Relaxed structures: Fm-3m NaBr(100) on Pnma Sb2Se3(100)

8 cells of NaBr(100) on 3 of Sb2Se3(100), with [010] along [001]; the film is strained by +1.7% and −1.2% in the plane and +0.2% along its normal. The learned potential PET-MAD placed the film on the substrate, for up to three pairs of terminations. DFT then relaxed up to 6 Å on each side of the interface, with the rest of the substrate held and the rest of the film rigid, and the same atoms of each slab alone.

The interface (56 Br, 56 Na, 48 Sb and 72 Se atoms), relaxed in r2SCAN+rVV10:
232
Lattice="0 11.6356 0 -11.9745 0 0 0 0 57.6" pbc="T T F"
Se -10.981 2.22 6.944
Se -6.989 2.22 6.944
Se -2.998 2.22 6.944
Sb -8.989 0.526 7.816
Sb -4.997 0.526 7.816
Sb -1.006 0.526 7.816
Se -8.986 5.281 7.761
Se -4.995 5.281 7.761
Se -1.004 5.281 7.761
Se -10.977 10.084 8.94
Se -6.986 10.084 8.94
Se -2.994 10.084 8.94
Sb -10.982 4.043 9.006
Sb -6.991 4.043 9.006
Sb -2.999 4.043 9.006
Sb -8.986 7.879 9.923
Sb -4.995 7.879 9.923
Sb -1.004 7.879 9.923
Se -8.983 1.492 10.194
Se -4.991 1.492 10.194
Se -1 1.492 10.194
Se -10.981 6.416 11.025
Se -6.989 6.416 11.025
Se -2.998 6.416 11.025
Sb -10.982 11.212 11.269
Sb -6.99 11.212 11.269
Sb -2.999 11.212 11.269
Se -8.981 9.385 12.094
Se -4.989 9.385 12.094
Se -0.998 9.385 12.094
Se -10.977 3.567 13.048
Se -6.985 3.567 13.048
Se -2.994 3.567 13.048
Sb -8.981 5.378 13.827
Sb -4.989 5.378 13.827
Sb -0.998 5.378 13.827
Se -8.981 0.633 14.04
Se -4.989 0.633 14.04
Se -0.998 0.633 14.04
Se -10.977 7.304 14.929
Se -6.985 7.304 14.929
Se -2.994 7.304 14.929
Sb -10.977 1.996 15.21
Sb -6.985 1.996 15.21
Sb -2.994 1.996 15.21
Sb -8.981 9.64 15.929
Sb -4.989 9.64 15.929
Sb -0.998 9.64 15.929
Se -8.981 4.331 16.209
Se -4.989 4.331 16.209
Se -0.998 4.331 16.209
Se -10.977 11.002 17.099
Se -6.985 11.002 17.099
Se -2.994 11.002 17.099
Sb -10.977 6.258 17.311
Sb -6.985 6.258 17.311
Sb -2.994 6.258 17.311
Se -8.981 8.068 18.09
Se -4.989 8.068 18.09
Se -0.998 8.068 18.09
Se -10.977 2.251 19.045
Se -6.985 2.251 19.045
Se -2.994 2.251 19.045
Sb -8.981 0.44 19.824
Sb -4.989 0.44 19.824
Sb -0.998 0.44 19.824
Se -8.981 5.184 20.036
Se -4.989 5.184 20.036
Se -0.998 5.184 20.036
Se -10.977 10.149 20.926
Se -6.985 10.149 20.926
Se -2.994 10.149 20.926
Sb -10.977 3.822 21.206
Sb -6.985 3.822 21.206
Sb -2.994 3.822 21.206
Sb -8.981 7.814 21.925
Sb -4.989 7.814 21.925
Sb -0.998 7.814 21.925
Se -8.981 1.487 22.206
Se -4.989 1.487 22.206
Se -0.998 1.487 22.206
Se -10.977 6.451 23.095
Se -6.985 6.451 23.095
Se -2.994 6.451 23.095
Sb -10.977 11.196 23.307
Sb -6.985 11.196 23.307
Sb -2.994 11.196 23.307
Se -8.981 9.385 24.087
Se -4.989 9.385 24.087
Se -0.998 9.385 24.087
Se -10.938 3.55 24.994
Se -6.975 3.549 25.039
Se -3.015 3.55 24.997
Sb -8.964 5.407 25.83
Sb -4.984 5.41 25.83
Sb -0.987 5.359 25.781
Se -0.99 0.668 26.014
Se -8.947 0.6 26.098
Se -5.005 0.6 26.1
Se -10.981 7.286 26.866
Se -6.977 7.269 26.935
Se -2.97 7.285 26.867
Sb -10.979 2.055 27.172
Sb -6.978 2.063 27.2
Sb -2.974 2.055 27.174
Sb -0.991 9.836 27.935
Sb -8.974 9.859 28.023
Sb -4.98 9.861 28.023
Se -0.986 4.256 28.133
Se -8.998 4.303 28.182
Se -4.955 4.306 28.182
Sb -10.978 6.309 29.245
Sb -2.978 6.308 29.246
Se -10.986 11.083 29.239
Se -2.969 11.081 29.244
Sb -6.979 6.297 29.327
Se -6.977 11.026 29.351
Se -0.989 8.133 29.985
Se -8.99 8 30.076
Se -4.965 7.996 30.077
Br -9.987 4.101 32.637
Br -4.019 4.1 32.644
Br -1.014 1.127 32.755
Br -7.003 1.168 32.816
Na -7 9.877 32.84
Na -10.005 1.159 32.903
Na -3.999 1.161 32.905
Na -1.013 9.815 32.871
Na -7.002 4.026 32.962
Na -1.015 3.975 32.967
Br -6.999 6.909 32.994
Na -9.981 7.023 33.037
Na -4.02 7.025 33.037
Br -10.016 9.918 32.993
Br -3.986 9.922 32.995
Br -1.016 6.82 33.073
Na -7.003 1.128 35.808
Na -1.016 1.107 35.794
Br -9.999 1.178 35.837
Br -4.008 1.179 35.838
Na -9.998 4.058 35.792
Na -4.009 4.058 35.793
Br -7.003 9.871 35.847
Br -7.004 4.039 35.854
Br -1.016 4.008 35.864
Br -9.992 6.944 35.903
Br -4.016 6.945 35.903
Na -1.018 6.943 35.923
Na -7.003 6.965 35.896
Na -9.996 9.885 35.871
Na -4.01 9.886 35.871
Br -1.016 9.857 35.86
Na -9.998 1.139 38.808
Br -7.004 1.139 38.808
Na -4.011 1.139 38.808
Br -1.017 1.139 38.808
Br -9.998 4.048 38.808
Na -7.004 4.048 38.808
Br -4.011 4.048 38.808
Na -1.017 4.048 38.808
Na -9.998 6.957 38.808
Br -7.004 6.957 38.808
Na -4.011 6.957 38.808
Br -1.017 6.957 38.808
Br -9.998 9.866 38.808
Na -7.004 9.866 38.808
Br -4.011 9.866 38.808
Na -1.017 9.866 38.808
Br -9.998 1.139 41.758
Na -7.004 1.139 41.758
Br -4.011 1.139 41.758
Na -1.017 1.139 41.758
Na -9.998 4.048 41.758
Br -7.004 4.048 41.758
Na -4.011 4.048 41.758
Br -1.017 4.048 41.758
Br -9.998 6.957 41.758
Na -7.004 6.957 41.758
Br -4.011 6.957 41.758
Na -1.017 6.957 41.758
Na -9.998 9.866 41.758
Br -7.004 9.866 41.758
Na -4.011 9.866 41.758
Br -1.017 9.866 41.758
Na -9.998 1.139 44.708
Br -7.004 1.139 44.708
Na -4.011 1.139 44.708
Br -1.017 1.139 44.708
Br -9.998 4.048 44.708
Na -7.004 4.048 44.708
Br -4.011 4.048 44.708
Na -1.017 4.048 44.708
Na -9.998 6.957 44.708
Br -7.004 6.957 44.708
Na -4.011 6.957 44.708
Br -1.017 6.957 44.708
Br -9.998 9.866 44.708
Na -7.004 9.866 44.708
Br -4.011 9.866 44.708
Na -1.017 9.866 44.708
Br -9.996 1.139 47.641
Br -4.009 1.139 47.641
Br -7.002 4.048 47.641
Br -1.015 4.048 47.641
Br -9.996 6.957 47.641
Br -4.009 6.957 47.641
Br -7.002 9.866 47.641
Br -1.015 9.866 47.641
Na -6.992 1.145 47.677
Na -1.004 1.145 47.677
Na -9.985 4.053 47.677
Na -3.998 4.053 47.677
Na -6.992 6.962 47.677
Na -1.004 6.962 47.677
Na -9.985 9.871 47.677
Na -3.998 9.871 47.677
Na -9.992 1.14 50.538
Na -4.005 1.14 50.538
Na -6.999 4.049 50.538
Na -1.011 4.049 50.538
Na -9.992 6.958 50.538
Na -4.005 6.958 50.538
Na -6.999 9.867 50.538
Na -1.011 9.867 50.538
Br -6.999 1.138 50.668
Br -1.012 1.138 50.668
Br -9.993 4.047 50.668
Br -4.006 4.047 50.668
Br -6.999 6.956 50.668
Br -1.012 6.956 50.668
Br -9.993 9.865 50.668
Br -4.006 9.865 50.668

The strained slab of Fm-3m NaBr(100) alone (56 Br and 56 Na atoms), relaxed in r2SCAN+rVV10:
112
Lattice="0 11.6356 0 -11.9745 0 0 0 0 32" pbc="T T F"
Br -6.994 1.14 7.094
Br -1.009 1.139 7.095
Br -9.987 4.047 7.099
Br -4.002 4.049 7.098
Br -6.995 6.953 7.095
Br -1.006 6.954 7.098
Br -9.989 9.862 7.091
Br -3.999 9.861 7.091
Na -9.991 1.139 7.224
Na -4.005 1.138 7.22
Na -1.005 4.05 7.227
Na -6.987 4.051 7.229
Na -9.987 6.955 7.221
Na -3.999 6.958 7.223
Na -6.987 9.863 7.227
Na -1 9.864 7.229
Br -10 1.136 10.116
Na -7.004 1.136 10.076
Br -4.01 1.134 10.112
Na -1.014 1.133 10.073
Na -10.003 4.045 10.067
Br -7.004 4.041 10.112
Na -4.008 4.045 10.074
Br -1.015 4.042 10.117
Br -9.995 6.953 10.114
Na -7.003 6.951 10.073
Br -4.013 6.956 10.116
Na -1.016 6.953 10.076
Na -9.995 9.866 10.074
Br -7.004 9.863 10.115
Na -4.012 9.863 10.073
Br -1.014 9.864 10.115
Na -10.002 1.136 13.048
Br -7.009 1.136 13.048
Na -4.015 1.136 13.048
Br -1.022 1.136 13.048
Br -10.002 4.045 13.048
Na -7.009 4.045 13.048
Br -4.015 4.045 13.048
Na -1.022 4.045 13.048
Na -10.002 6.954 13.048
Br -7.009 6.954 13.048
Na -4.015 6.954 13.048
Br -1.022 6.954 13.048
Br -10.002 9.863 13.048
Na -7.009 9.863 13.048
Br -4.015 9.863 13.048
Na -1.022 9.863 13.048
Br -10.002 1.136 15.998
Na -7.009 1.136 15.998
Br -4.015 1.136 15.998
Na -1.022 1.136 15.998
Na -10.002 4.045 15.998
Br -7.009 4.045 15.998
Na -4.015 4.045 15.998
Br -1.022 4.045 15.998
Br -10.002 6.954 15.998
Na -7.009 6.954 15.998
Br -4.015 6.954 15.998
Na -1.022 6.954 15.998
Na -10.002 9.863 15.998
Br -7.009 9.863 15.998
Na -4.015 9.863 15.998
Br -1.022 9.863 15.998
Na -10.002 1.136 18.948
Br -7.009 1.136 18.948
Na -4.015 1.136 18.948
Br -1.022 1.136 18.948
Br -10.002 4.045 18.948
Na -7.009 4.045 18.948
Br -4.015 4.045 18.948
Na -1.022 4.045 18.948
Na -10.002 6.954 18.948
Br -7.009 6.954 18.948
Na -4.015 6.954 18.948
Br -1.022 6.954 18.948
Br -10.002 9.863 18.948
Na -7.009 9.863 18.948
Br -4.015 9.863 18.948
Na -1.022 9.863 18.948
Br -10.001 1.137 21.882
Na -6.996 1.142 21.917
Br -4.013 1.137 21.882
Na -1.009 1.142 21.917
Br -7.007 4.045 21.882
Br -1.02 4.045 21.882
Na -9.99 4.051 21.917
Na -4.003 4.051 21.917
Br -10.001 6.954 21.882
Na -6.996 6.959 21.917
Br -4.013 6.954 21.882
Na -1.009 6.959 21.917
Na -9.99 9.868 21.917
Br -7.007 9.863 21.882
Na -4.003 9.868 21.917
Br -1.02 9.863 21.882
Na -9.997 1.137 24.779
Na -4.01 1.137 24.779
Na -7.003 4.046 24.779
Na -1.016 4.046 24.779
Na -9.997 6.955 24.779
Na -4.01 6.955 24.779
Na -7.003 9.864 24.779
Na -1.016 9.864 24.779
Br -7.004 1.135 24.909
Br -1.017 1.135 24.909
Br -9.998 4.044 24.909
Br -4.01 4.044 24.909
Br -7.004 6.953 24.909
Br -1.017 6.953 24.909
Br -9.998 9.862 24.909
Br -4.01 9.862 24.909
